Relaxed structures from a DFT study of interstitial Na at the C core of the basal 30° Shockley partial in SiC (P63mc)

They can include metastable forms and reference structures, such as a clean host or a free molecule. Learned potentials proposed many of the starting structures, and made any amorphous part.

The defect in the dipole's cell (C448NaSi448, net moment 1 μB), relaxed in r2SCAN:
897
Lattice="19.1785 -20.1684 -0.681 18.2296 20.1684 0.7312 0 0 12.3107" pbc="T T T"
Si 17.151 0.312 0.035
Si 20.82 -2.2 0.137
C 15.398 -0.329 0.092
C 17.267 -17.957 0.19
Si 20.829 -17.332 0.192
C 20.886 -15.441 0.249
C 20.898 -5.353 0.245
Si 19.107 -4.73 0.233
C 19.053 -2.834 0.163
C 24.433 -2.8 0.187
Si 15.495 -2.219 0.198
Si 26.21 -2.138 0.198
C 15.551 -15.434 0.286
Si 19.112 -14.811 0.26
C 19.142 -12.913 0.294
C 24.502 -12.925 0.317
Si 15.586 -12.29 0.327
Si 20.926 -12.29 0.294
C 15.593 -10.403 0.327
C 20.933 -10.397 0.305
Si 17.37 -9.773 0.305
Si 22.715 -9.762 0.325
C 17.362 -7.879 0.287
C 22.707 -7.86 0.319
Si 15.583 -7.262 0.301
Si 20.92 -7.245 0.286
C 15.562 -5.374 0.275
Si 13.783 -4.757 0.314
Si 24.474 -4.696 0.28
C 13.739 -2.86 0.28
Si 10.235 -2.367 0.273
C 13.806 -12.904 0.366
C 10.257 -10.391 0.427
C 26.288 -10.401 0.385
Si 12.037 -9.776 0.377
C 12.032 -7.892 0.357
Si 10.252 -7.288 0.416
Si 26.285 -7.211 0.393
C 10.247 -5.41 0.417
C 26.281 -5.299 0.359
Si 28.071 -9.767 0.452
C 28.067 -7.855 0.477
Si 8.47 -4.794 0.487
Si 29.895 -4.699 0.543
C 8.474 -2.911 0.515
Si 8.529 0.304 0.468
C 31.673 -5.351 0.595
C 29.939 -2.802 0.603
Si 4.99 -2.221 0.64
C 3.216 -2.847 0.658
Si 31.753 -2.191 0.688
C 5.069 -0.328 0.733
C 31.879 -0.297 0.835
Si 3.316 0.315 0.768
Si 35.418 0.322 0.834
Si 30.142 0.345 0.91
C 3.421 2.203 0.867
Si 7.029 2.799 0.93
C 8.834 2.123 0.969
C 30.202 2.243 1.025
Si 33.738 2.845 0.961
C 7.087 4.691 0.995
Si 5.297 5.34 0.963
Si 7.112 7.863 1.042
Si 28.481 2.971 1.143
Si 10.697 5.298 1.123
Si 32.018 5.373 1.071
C 10.692 7.212 1.127
C 28.49 4.827 1.164
Si 26.711 5.419 1.242
C 26.709 7.297 1.232
Si 12.474 7.855 1.208
Si 28.489 7.903 1.173
C 12.465 9.754 1.216
Si 24.926 10.397 1.226
C 24.928 12.279 1.22
Si 12.472 12.923 1.247
C 24.999 2.252 1.317
C 12.499 4.686 1.261
C 23.183 4.752 1.323
Si 16.08 5.351 1.33
Si 21.406 5.372 1.344
C 16.054 7.246 1.285
C 21.385 7.264 1.31
Si 17.829 7.876 1.305
Si 23.155 7.895 1.284
C 17.819 9.765 1.292
C 23.149 9.775 1.265
Si 14.249 10.39 1.261
Si 19.596 10.398 1.291
C 14.253 12.291 1.28
C 19.603 12.291 1.296
Si 17.826 12.915 1.305
Si 23.156 12.906 1.266
C 17.851 14.804 1.336
C 23.171 14.79 1.295
Si 16.079 15.438 1.336
Si 21.405 15.429 1.331
Si 25.075 0.352 1.439
C 14.345 2.193 1.425
C 19.708 2.215 1.43
Si 12.53 2.793 1.355
Si 17.921 2.838 1.429
Si 23.225 2.864 1.373
C 17.868 4.726 1.361
C 16.13 17.333 1.397
Si 17.918 17.965 1.412
C 23.344 -0.298 1.529
Si 19.811 0.321 1.538
C 17.999 19.859 1.49
C 18.062 -0.322 1.579
Si 14.465 0.305 1.605
C 19.928 -17.959 1.717
Si 18.165 -17.328 1.737
C 16.393 -2.846 1.737
C 21.731 -2.823 1.698
Si 18.153 -2.211 1.69
Si 23.503 -2.182 1.692
C 12.668 -0.336 1.72
C 18.214 -15.439 1.794
Si 16.447 -14.806 1.825
Si 21.791 -14.814 1.797
C 21.82 -12.914 1.831
Si 18.253 -12.291 1.837
C 18.26 -10.401 1.842
Si 20.04 -9.768 1.84
C 14.693 -7.879 1.849
C 20.031 -7.871 1.827
Si 18.249 -7.254 1.819
C 18.226 -5.364 1.783
C 23.582 -5.334 1.821
Si 16.443 -4.74 1.796
Si 21.784 -4.718 1.778
C 27.207 -2.721 1.817
Si 12.834 -2.232 1.815
C 16.472 -12.912 1.857
Si 12.925 -12.277 1.916
Si 23.607 -12.293 1.853
C 12.928 -10.397 1.908
C 23.61 -10.395 1.871
Si 14.703 -9.772 1.869
Si 25.394 -9.759 1.915
C 25.388 -7.847 1.921
Si 12.913 -7.267 1.885
Si 23.598 -7.23 1.862
C 12.891 -5.375 1.869
Si 11.111 -4.758 1.941
Si 27.192 -4.654 1.904
C 11.053 -2.814 1.942
Na 10.247 -0.394 1.938
Si 9.365 -9.776 1.975
C 9.362 -7.897 1.961
Si 7.587 -7.28 2.019
Si 28.966 -7.223 2.034
C 7.595 -5.401 2.041
C 28.976 -5.318 2.051
Si 5.833 -4.752 2.099
Si 7.656 -2.26 2.104
Si 29.052 -2.159 2.144
Si 32.58 -4.722 2.158
C 5.873 -2.856 2.154
C 32.631 -2.825 2.226
Si 2.343 -2.208 2.209
C 7.827 -0.357 2.164
Si 34.429 -2.2 2.263
C 2.416 -0.315 2.285
Si 0.663 0.321 2.311
Si 6.014 0.295 2.266
Si 27.636 0.55 2.348
C 34.519 -0.306 2.362
Si 32.761 0.33 2.4
C 6.12 2.178 2.438
Si 4.338 2.825 2.424
C 29.274 -0.293 2.454
C 32.844 2.219 2.495
C 4.392 4.716 2.486
Si 9.781 2.744 2.623
Si 31.092 2.861 2.566
C 9.791 4.65 2.629
C 31.125 4.75 2.615
Si 7.999 5.315 2.561
C 8.01 7.224 2.587
C 27.62 2.369 2.706
Si 29.371 5.417 2.695
C 29.377 7.296 2.705
Si 9.794 7.851 2.655
C 9.788 9.756 2.68
Si 11.57 10.394 2.746
Si 25.853 2.917 2.826
C 25.828 4.791 2.799
Si 13.4 5.334 2.802
Si 24.056 5.396 2.846
C 13.377 7.233 2.762
C 24.044 7.282 2.821
Si 15.156 7.867 2.812
Si 20.495 7.884 2.846
Si 25.819 7.902 2.777
C 15.145 9.759 2.807
C 20.486 9.77 2.828
C 25.816 9.777 2.758
Si 16.926 10.394 2.828
Si 22.262 10.401 2.808
C 11.57 12.301 2.771
C 16.931 12.291 2.84
C 22.266 12.289 2.808
Si 15.152 12.916 2.829
Si 20.493 12.914 2.836
C 11.62 2.143 2.907
C 22.358 2.229 2.932
C 15.194 4.715 2.871
C 20.529 4.736 2.895
Si 18.748 5.361 2.892
C 18.722 7.255 2.851
C 15.177 14.807 2.86
C 20.514 14.8 2.865
Si 18.746 15.436 2.883
C 18.792 17.329 2.94
C 26.055 -0.247 2.991
Si 22.449 0.335 3.048
C 17.041 2.206 2.978
Si 15.246 2.828 2.954
Si 20.58 2.848 2.954
C 15.408 -0.333 3.142
C 20.702 -0.312 3.096
Si 17.158 0.312 3.094
C 19.052 -2.834 3.243
Si 20.818 -2.199 3.216
C 17.267 -17.956 3.267
Si 20.831 -17.333 3.268
C 20.887 -15.442 3.326
Si 19.112 -14.811 3.338
C 15.563 -5.376 3.349
C 20.897 -5.354 3.324
Si 19.107 -4.73 3.311
C 13.741 -2.866 3.34
C 24.449 -2.787 3.264
Si 15.497 -2.222 3.265
Si 26.238 -2.118 3.282
C 15.552 -15.434 3.363
C 13.807 -12.904 3.443
C 19.142 -12.914 3.371
C 24.501 -12.923 3.394
Si 15.587 -12.29 3.403
Si 20.926 -12.29 3.371
C 15.593 -10.403 3.401
C 20.933 -10.397 3.382
Si 17.37 -9.773 3.381
Si 22.715 -9.763 3.403
C 12.033 -7.892 3.435
C 17.362 -7.879 3.363
C 22.706 -7.862 3.397
Si 15.584 -7.263 3.378
Si 20.919 -7.245 3.364
C 26.283 -5.299 3.435
Si 13.785 -4.761 3.388
Si 24.48 -4.69 3.357
Si 11.929 0.311 3.418
C 10.257 -10.389 3.505
C 26.289 -10.402 3.463
Si 12.037 -9.776 3.453
Si 28.071 -9.767 3.529
Si 10.253 -7.289 3.485
Si 26.286 -7.211 3.469
C 10.248 -5.411 3.492
C 28.067 -7.855 3.554
Si 8.471 -4.796 3.581
Si 29.893 -4.7 3.625
C 8.47 -2.915 3.643
Si 10.232 -2.358 3.649
C 31.672 -5.351 3.673
C 3.217 -2.845 3.73
C 29.935 -2.804 3.693
Si 4.993 -2.22 3.712
Si 31.747 -2.187 3.773
C 5.079 -0.326 3.781
Si 3.321 0.315 3.826
C 31.859 -0.293 3.931
Si 8.573 0.286 3.876
Si 35.42 0.323 3.912
C 3.424 2.203 3.942
Si 30.102 0.353 4.005
Si 7.023 2.81 4.018
Si 33.738 2.845 4.038
Si 5.295 5.343 4.042
C 8.81 2.148 4.086
C 30.204 2.24 4.109
C 7.081 4.698 4.075
Si 32.019 5.373 4.148
Si 7.111 7.862 4.12
C 10.238 -0.499 4.208
Si 28.475 2.927 4.23
C 28.486 4.803 4.246
Si 10.698 5.302 4.202
C 10.693 7.214 4.203
C 12.507 4.699 4.336
Si 26.713 5.414 4.32
C 26.71 7.294 4.31
Si 12.475 7.855 4.286
Si 28.488 7.905 4.251
C 12.466 9.755 4.294
C 23.15 9.776 4.342
Si 14.249 10.391 4.339
Si 24.926 10.398 4.303
C 24.928 12.281 4.297
Si 12.472 12.923 4.325
Si 23.156 12.907 4.342
C 24.999 2.261 4.391
Si 12.546 2.818 4.441
Si 23.226 2.866 4.448
C 17.867 4.725 4.439
C 23.183 4.753 4.4
Si 16.079 5.35 4.409
Si 21.406 5.373 4.421
C 16.054 7.245 4.363
C 21.385 7.264 4.387
Si 17.829 7.876 4.383
Si 23.155 7.895 4.362
C 17.818 9.765 4.369
Si 19.596 10.398 4.369
C 14.253 12.291 4.358
C 19.603 12.291 4.374
Si 17.826 12.915 4.383
C 17.851 14.804 4.413
C 23.172 14.791 4.368
Si 16.079 15.438 4.413
Si 21.406 15.43 4.407
Si 25.115 0.369 4.499
C 14.364 2.194 4.501
C 19.706 2.215 4.509
Si 17.92 2.836 4.508
C 16.131 17.332 4.474
Si 17.919 17.965 4.49
C 23.365 -0.289 4.589
Si 19.803 0.32 4.618
C 18 19.858 4.568
C 18.047 -0.321 4.661
Si 14.576 0.302 4.691
C 19.93 -17.96 4.794
Si 18.165 -17.329 4.814
C 16.386 -2.843 4.816
C 21.735 -2.82 4.773
Si 18.148 -2.21 4.769
Si 23.508 -2.174 4.764
C 12.897 -0.378 4.823
C 18.214 -15.439 4.871
Si 16.446 -14.806 4.903
Si 21.788 -14.811 4.876
C 16.471 -12.912 4.935
C 21.818 -12.913 4.909
Si 18.253 -12.291 4.915
Si 23.607 -12.294 4.932
C 18.26 -10.402 4.919
C 23.611 -10.395 4.949
Si 14.709 -9.78 4.946
Si 20.039 -9.769 4.918
C 14.707 -7.895 4.927
C 20.03 -7.871 4.904
Si 18.248 -7.254 4.897
Si 23.599 -7.23 4.938
C 12.931 -5.422 4.948
C 18.223 -5.364 4.861
C 23.584 -5.334 4.895
Si 16.44 -4.74 4.874
Si 21.786 -4.717 4.854
C 27.198 -2.731 4.898
Si 12.892 -2.274 4.902
Si 12.926 -12.276 4.992
C 12.929 -10.397 4.985
Si 25.394 -9.759 4.992
C 9.364 -7.891 5.039
C 25.389 -7.846 4.998
Si 12.933 -7.292 4.963
Si 11.158 -4.852 5.026
Si 27.189 -4.658 4.983
C 11.183 -3.02 5.045
Si 9.366 -9.773 5.052
Si 7.586 -7.282 5.099
Si 28.965 -7.225 5.112
C 7.587 -5.407 5.121
C 28.973 -5.322 5.129
Si 5.823 -4.758 5.178
Si 32.582 -4.723 5.235
C 5.839 -2.871 5.236
Si 7.593 -2.256 5.198
Si 29.023 -2.147 5.223
C 32.635 -2.828 5.301
Si 2.349 -2.208 5.286
Si 34.431 -2.2 5.339
C 7.607 -0.364 5.297
C 2.433 -0.314 5.361
C 34.525 -0.307 5.437
Si 0.67 0.319 5.387
Si 5.918 0.307 5.36
C 29.161 -0.262 5.515
Si 32.773 0.332 5.469
C 6.098 2.188 5.518
Si 4.33 2.835 5.504
C 32.847 2.221 5.572
Si 31.096 2.863 5.64
C 4.386 4.722 5.565
Si 8.003 5.314 5.638
Si 9.804 2.753 5.691
C 9.798 4.658 5.708
C 31.126 4.752 5.692
C 8.01 7.224 5.665
Si 9.794 7.851 5.734
C 27.591 2.372 5.779
Si 29.373 5.419 5.764
C 13.377 7.233 5.842
C 29.378 7.296 5.778
C 9.788 9.756 5.758
C 25.816 9.778 5.835
Si 11.57 10.394 5.824
C 11.57 12.3 5.849
C 10.25 -0.516 5.908
Si 25.838 2.928 5.901
C 25.822 4.797 5.878
Si 13.399 5.334 5.887
Si 24.052 5.399 5.923
C 18.723 7.255 5.929
C 24.043 7.284 5.899
Si 15.156 7.867 5.891
Si 20.495 7.884 5.924
Si 25.819 7.902 5.854
C 15.145 9.759 5.884
C 20.487 9.77 5.906
Si 16.926 10.394 5.906
Si 22.262 10.401 5.885
C 16.931 12.29 5.917
C 22.267 12.291 5.885
Si 15.152 12.915 5.906
Si 20.494 12.914 5.913
C 15.178 14.806 5.937
C 20.516 14.801 5.942
C 25.948 -0.285 6.048
C 11.642 2.153 5.958
C 22.362 2.229 6.009
Si 15.244 2.828 6.038
Si 20.582 2.847 6.032
C 15.193 4.715 5.952
C 20.53 4.735 5.972
Si 18.749 5.361 5.969
Si 18.747 15.436 5.961
C 18.795 17.33 6.018
Si 22.461 0.335 6.116
Si 27.59 0.554 6.143
C 17.041 2.206 6.061
C 20.711 -0.311 6.169
Si 11.876 0.268 6.24
Si 17.164 0.313 6.197
C 17.267 -17.957 6.344
Si 20.829 -17.332 6.347
C 19.055 -2.834 6.318
C 24.433 -2.8 6.343
Si 20.821 -2.2 6.292
C 15.419 -0.331 6.262
C 15.551 -15.434 6.442
C 20.886 -15.442 6.404
Si 19.112 -14.811 6.416
C 19.142 -12.913 6.449
Si 20.926 -12.29 6.449
C 17.364 -7.88 6.442
Si 20.92 -7.245 6.441
C 15.567 -5.378 6.431
C 20.898 -5.353 6.4
Si 19.108 -4.73 6.388
Si 24.474 -4.696 6.435
C 13.755 -2.87 6.444
Si 15.505 -2.222 6.359
Si 26.209 -2.137 6.353
C 13.806 -12.904 6.521
C 24.503 -12.926 6.472
Si 15.586 -12.29 6.483
C 15.593 -10.404 6.482
C 20.933 -10.397 6.46
C 26.289 -10.402 6.541
Si 12.038 -9.778 6.532
Si 17.371 -9.774 6.46
Si 22.715 -9.763 6.481
C 12.033 -7.895 6.513
C 22.707 -7.861 6.474
Si 15.586 -7.265 6.457
Si 26.285 -7.211 6.548
C 26.281 -5.299 6.515
Si 13.789 -4.764 6.473
Si 10.249 -2.321 6.505
C 10.257 -10.392 6.582
Si 28.071 -9.767 6.607
C 28.067 -7.855 6.632
Si 10.252 -7.293 6.573
C 10.248 -5.42 6.577
Si 8.477 -4.791 6.647
Si 29.895 -4.699 6.698
C 8.487 -2.911 6.684
Si 8.66 0.254 6.745
C 31.673 -5.351 6.751
C 3.214 -2.847 6.814
C 29.939 -2.802 6.758
Si 4.989 -2.221 6.797
Si 31.753 -2.191 6.843
C 5.064 -0.329 6.891
Si 3.314 0.315 6.923
C 31.879 -0.297 6.99
Si 35.416 0.323 6.989
C 3.421 2.203 7.023
Si 30.142 0.345 7.065
C 8.846 2.116 7.14
Si 7.043 2.788 7.087
Si 33.738 2.845 7.116
Si 5.3 5.337 7.119
C 30.201 2.242 7.181
C 7.09 4.685 7.151
Si 32.018 5.373 7.226
Si 7.112 7.862 7.198
Si 28.481 2.971 7.298
C 28.49 4.827 7.319
Si 10.698 5.299 7.281
C 10.693 7.213 7.283
Si 28.489 7.902 7.328
C 12.501 4.687 7.417
Si 26.711 5.419 7.397
C 16.055 7.247 7.441
C 26.709 7.297 7.387
Si 12.474 7.856 7.364
Si 23.154 7.895 7.44
C 12.466 9.755 7.372
C 17.819 9.765 7.447
C 23.149 9.775 7.42
Si 14.249 10.391 7.417
Si 19.597 10.398 7.446
Si 24.926 10.396 7.382
C 14.253 12.291 7.436
C 24.927 12.278 7.375
Si 12.472 12.924 7.402
Si 23.156 12.906 7.421
C 24.999 2.252 7.472
Si 12.528 2.792 7.513
Si 23.225 2.864 7.529
C 17.869 4.727 7.516
C 23.183 4.752 7.479
Si 16.081 5.351 7.487
Si 21.406 5.372 7.499
C 21.385 7.264 7.465
Si 17.83 7.876 7.461
C 19.602 12.291 7.451
Si 17.826 12.915 7.461
C 17.851 14.804 7.49
C 23.171 14.789 7.45
Si 16.079 15.438 7.491
Si 21.405 15.429 7.487
Si 25.076 0.352 7.594
C 14.344 2.19 7.581
C 19.71 2.216 7.586
Si 17.923 2.839 7.586
C 16.129 17.333 7.551
Si 17.917 17.965 7.567
C 17.997 19.859 7.644
C 18.07 -0.323 7.739
C 23.344 -0.298 7.684
Si 19.816 0.321 7.695
Si 18.159 -2.211 7.847
Si 23.503 -2.182 7.847
Si 14.465 0.301 7.765
C 19.926 -17.959 7.871
Si 18.164 -17.327 7.892
C 18.214 -15.438 7.949
C 18.229 -5.366 7.939
Si 21.784 -4.718 7.933
C 16.402 -2.849 7.895
C 21.731 -2.823 7.854
C 12.673 -0.357 7.865
Si 16.446 -14.806 7.98
Si 21.791 -14.814 7.952
C 16.472 -12.913 8.013
C 21.82 -12.915 7.986
Si 18.253 -12.291 7.992
Si 23.607 -12.294 8.008
C 18.261 -10.402 7.997
C 23.611 -10.396 8.026
Si 14.704 -9.774 8.024
Si 20.04 -9.769 7.996
C 14.696 -7.882 8.004
C 20.032 -7.872 7.982
Si 12.915 -7.272 8.04
Si 18.25 -7.255 7.974
Si 23.598 -7.23 8.018
C 12.896 -5.384 8.025
C 23.583 -5.334 7.976
Si 16.447 -4.742 7.952
C 27.207 -2.721 7.972
Si 12.837 -2.24 7.97
Si 12.925 -12.278 8.071
C 12.928 -10.399 8.063
Si 9.364 -9.779 8.13
Si 25.394 -9.759 8.07
C 9.36 -7.903 8.116
C 25.388 -7.847 8.076
Si 11.116 -4.767 8.098
Si 27.192 -4.654 8.06
C 11.073 -2.839 8.104
Si 7.587 -7.281 8.174
Si 28.966 -7.223 8.189
C 7.595 -5.404 8.195
C 28.976 -5.318 8.206
Si 5.833 -4.753 8.254
Si 32.58 -4.722 8.313
C 5.87 -2.858 8.309
Si 7.656 -2.263 8.261
Si 29.052 -2.159 8.299
C 7.816 -0.372 8.329
C 32.631 -2.825 8.381
Si 2.339 -2.208 8.363
Si 34.429 -2.2 8.418
C 2.408 -0.315 8.437
Si 6.011 0.291 8.417
C 34.518 -0.306 8.517
Si 0.658 0.321 8.464
Si 27.636 0.55 8.503
C 29.274 -0.293 8.609
Si 32.761 0.33 8.555
C 6.12 2.174 8.591
Si 4.339 2.823 8.579
C 4.392 4.714 8.642
C 32.844 2.219 8.65
Si 31.092 2.861 8.722
Si 8.001 5.313 8.715
C 8.01 7.224 8.742
Si 9.784 2.736 8.769
C 9.792 4.649 8.784
C 31.125 4.75 8.771
Si 9.793 7.851 8.811
C 9.788 9.756 8.836
C 27.62 2.369 8.861
Si 29.371 5.417 8.851
C 13.378 7.233 8.918
C 29.377 7.295 8.86
Si 25.818 7.901 8.933
C 25.815 9.775 8.913
Si 11.57 10.394 8.901
C 11.57 12.301 8.927
C 11.61 2.136 9.05
Si 25.853 2.917 8.981
C 15.194 4.714 9.026
C 25.828 4.791 8.954
Si 13.399 5.334 8.957
Si 18.749 5.361 9.048
Si 24.056 5.396 9.001
C 18.723 7.255 9.007
C 24.043 7.281 8.976
Si 15.156 7.867 8.968
Si 20.495 7.884 9.002
C 15.145 9.759 8.962
C 20.486 9.769 8.984
Si 16.926 10.395 8.983
Si 22.261 10.401 8.963
C 16.931 12.291 8.995
C 22.266 12.289 8.963
Si 15.152 12.916 8.984
Si 20.493 12.913 8.991
C 15.177 14.807 9.015
C 20.513 14.799 9.02
Si 18.745 15.435 9.038
C 26.055 -0.247 9.147
C 17.041 2.206 9.133
C 22.358 2.229 9.087
Si 15.245 2.827 9.108
Si 20.58 2.848 9.11
C 20.529 4.736 9.051
C 18.789 17.328 9.095
Si 17.159 0.311 9.249
Si 22.45 0.335 9.205
C 15.412 -0.335 9.294
C 20.704 -0.312 9.253
C 17.267 -17.956 9.422
Si 20.828 -17.332 9.422
C 19.054 -2.835 9.4
C 24.449 -2.787 9.419
Si 15.5 -2.224 9.419
Si 20.819 -2.199 9.373
Si 26.238 -2.118 9.437
Si 11.796 0.259 9.445
C 15.552 -15.434 9.519
C 20.886 -15.441 9.481
Si 19.112 -14.81 9.493
C 19.142 -12.913 9.526
C 24.501 -12.923 9.549
Si 20.926 -12.29 9.526
C 20.933 -10.397 9.537
Si 17.371 -9.774 9.537
C 17.363 -7.88 9.518
Si 15.585 -7.265 9.533
Si 20.92 -7.245 9.52
C 15.566 -5.378 9.504
C 20.898 -5.354 9.479
Si 13.788 -4.764 9.541
Si 19.108 -4.73 9.467
Si 24.48 -4.69 9.512
C 13.75 -2.872 9.492
C 13.807 -12.904 9.599
Si 15.587 -12.29 9.559
C 15.593 -10.404 9.557
C 26.288 -10.402 9.618
Si 12.038 -9.778 9.608
Si 22.715 -9.764 9.558
C 12.033 -7.895 9.59
C 22.706 -7.862 9.552
Si 10.252 -7.295 9.639
Si 26.286 -7.211 9.625
C 10.246 -5.423 9.642
C 26.283 -5.299 9.591
C 10.256 -10.391 9.661
Si 28.071 -9.767 9.684
C 28.067 -7.855 9.709
Si 8.473 -4.798 9.732
Si 10.227 -2.32 9.731
C 31.672 -5.351 9.829
Si 29.893 -4.7 9.781
C 8.473 -2.923 9.787
C 29.935 -2.803 9.848
C 3.211 -2.848 9.884
Si 4.985 -2.222 9.861
Si 31.747 -2.187 9.928
C 5.057 -0.329 9.923
Si 3.309 0.315 9.975
Si 8.585 0.265 9.951
C 31.859 -0.293 10.087
Si 35.419 0.323 10.067
C 3.42 2.203 10.096
Si 30.102 0.353 10.16
C 8.808 2.136 10.231
Si 7.025 2.805 10.168
Si 33.738 2.846 10.193
C 7.082 4.696 10.23
Si 5.296 5.342 10.197
C 10.213 -0.508 10.296
C 30.204 2.24 10.265
Si 32.019 5.373 10.303
Si 7.111 7.862 10.275
Si 28.475 2.927 10.385
C 28.486 4.803 10.401
Si 10.698 5.301 10.352
C 10.693 7.214 10.358
Si 12.474 7.855 10.441
Si 28.488 7.904 10.407
C 12.466 9.755 10.449
C 24.999 2.261 10.546
C 12.505 4.692 10.486
Si 26.713 5.413 10.475
C 16.054 7.245 10.519
C 21.385 7.264 10.543
C 26.71 7.294 10.465
Si 17.829 7.876 10.539
Si 23.154 7.895 10.517
C 17.818 9.765 10.525
C 23.149 9.775 10.497
Si 14.249 10.391 10.494
Si 19.596 10.398 10.524
Si 24.926 10.397 10.458
C 14.253 12.291 10.513
C 19.602 12.291 10.53
C 24.927 12.279 10.452
Si 12.472 12.923 10.48
Si 17.826 12.915 10.539
Si 23.156 12.906 10.496
C 23.17 14.789 10.522
Si 12.54 2.805 10.575
Si 23.226 2.865 10.604
C 17.867 4.725 10.594
C 23.183 4.753 10.556
Si 16.079 5.349 10.564
Si 21.406 5.373 10.577
C 17.851 14.803 10.569
Si 16.079 15.438 10.569
Si 21.404 15.429 10.561
C 16.13 17.332 10.629
Si 17.918 17.964 10.645
C 23.365 -0.289 10.745
Si 25.115 0.369 10.655
C 14.359 2.192 10.652
C 19.706 2.215 10.664
Si 17.919 2.836 10.663
C 17.999 19.858 10.724
C 18.045 -0.321 10.816
Si 14.548 0.301 10.82
Si 19.802 0.32 10.773
C 19.93 -17.96 10.949
C 21.736 -2.82 10.929
Si 18.148 -2.21 10.925
Si 23.508 -2.174 10.92
C 12.857 -0.373 10.897
Si 18.165 -17.329 10.97
C 18.214 -15.439 11.027
Si 21.787 -14.81 11.031
C 18.223 -5.364 11.017
Si 16.439 -4.739 11.03
Si 21.786 -4.717 11.01
C 16.385 -2.843 10.972
Si 12.883 -2.267 11.034
Si 16.446 -14.806 11.058
C 16.471 -12.912 11.091
C 21.818 -12.912 11.064
Si 12.926 -12.276 11.148
Si 18.253 -12.291 11.07
Si 23.606 -12.293 11.086
C 12.929 -10.397 11.141
C 18.26 -10.401 11.075
C 23.611 -10.395 11.104
Si 14.709 -9.779 11.102
Si 20.039 -9.769 11.074
Si 25.394 -9.759 11.148
C 14.706 -7.895 11.082
C 20.03 -7.871 11.06
Si 12.932 -7.291 11.117
Si 18.247 -7.254 11.052
Si 23.599 -7.23 11.094
C 12.93 -5.421 11.101
C 23.584 -5.334 11.051
Si 27.189 -4.658 11.138
C 11.175 -3.02 11.146
C 27.198 -2.731 11.053
Si 9.365 -9.774 11.208
C 9.364 -7.892 11.195
C 25.389 -7.846 11.153
Si 11.156 -4.852 11.163
Si 7.585 -7.283 11.252
Si 28.965 -7.225 11.267
C 7.585 -5.409 11.273
C 28.973 -5.322 11.285
Si 5.82 -4.761 11.331
Si 7.584 -2.264 11.328
Si 32.582 -4.723 11.39
C 5.831 -2.874 11.385
Si 2.348 -2.209 11.441
Si 29.023 -2.147 11.378
C 7.567 -0.371 11.374
C 32.636 -2.828 11.457
Si 34.432 -2.2 11.495
C 2.432 -0.315 11.517
Si 0.669 0.32 11.543
Si 5.89 0.308 11.491
C 34.525 -0.307 11.593
Si 32.773 0.332 11.624
C 29.161 -0.262 11.671
C 6.093 2.188 11.669
C 32.847 2.221 11.728
Si 4.325 2.837 11.657
C 4.385 4.723 11.72
Si 9.8 2.756 11.83
Si 31.097 2.863 11.796
C 31.126 4.752 11.848
Si 8.002 5.315 11.79
C 8.009 7.225 11.82
C 27.591 2.372 11.935
C 9.797 4.659 11.859
Si 29.373 5.419 11.92
C 29.378 7.297 11.934
Si 9.794 7.85 11.888
C 9.788 9.756 11.913
C 10.223 -0.51 11.993
C 25.822 4.798 12.034
Si 13.396 5.329 12.038
C 13.376 7.23 11.997
Si 15.155 7.866 12.045
Si 25.818 7.902 12.009
C 15.144 9.758 12.04
C 25.816 9.778 11.99
Si 11.57 10.394 11.979
Si 22.262 10.401 12.041
C 11.57 12.3 12.005
C 22.267 12.29 12.041
C 11.639 2.162 12.106
Si 25.838 2.928 12.056
C 15.192 4.714 12.106
C 20.53 4.735 12.128
Si 18.749 5.361 12.124
Si 24.052 5.4 12.079
C 18.723 7.255 12.084
C 24.043 7.284 12.054
Si 20.495 7.884 12.079
C 20.486 9.77 12.062
Si 16.926 10.394 12.061
C 16.931 12.29 12.073
Si 15.152 12.915 12.062
Si 20.494 12.914 12.069
C 15.178 14.806 12.092
C 20.516 14.801 12.098
Si 18.747 15.436 12.117
C 25.948 -0.285 12.203
C 17.038 2.206 12.215
C 22.361 2.229 12.164
Si 15.241 2.827 12.188
Si 20.581 2.847 12.187
C 18.794 17.33 12.173
C 20.71 -0.312 12.324
Si 11.887 0.288 12.31
Si 22.46 0.335 12.272
Si 27.591 0.554 12.298
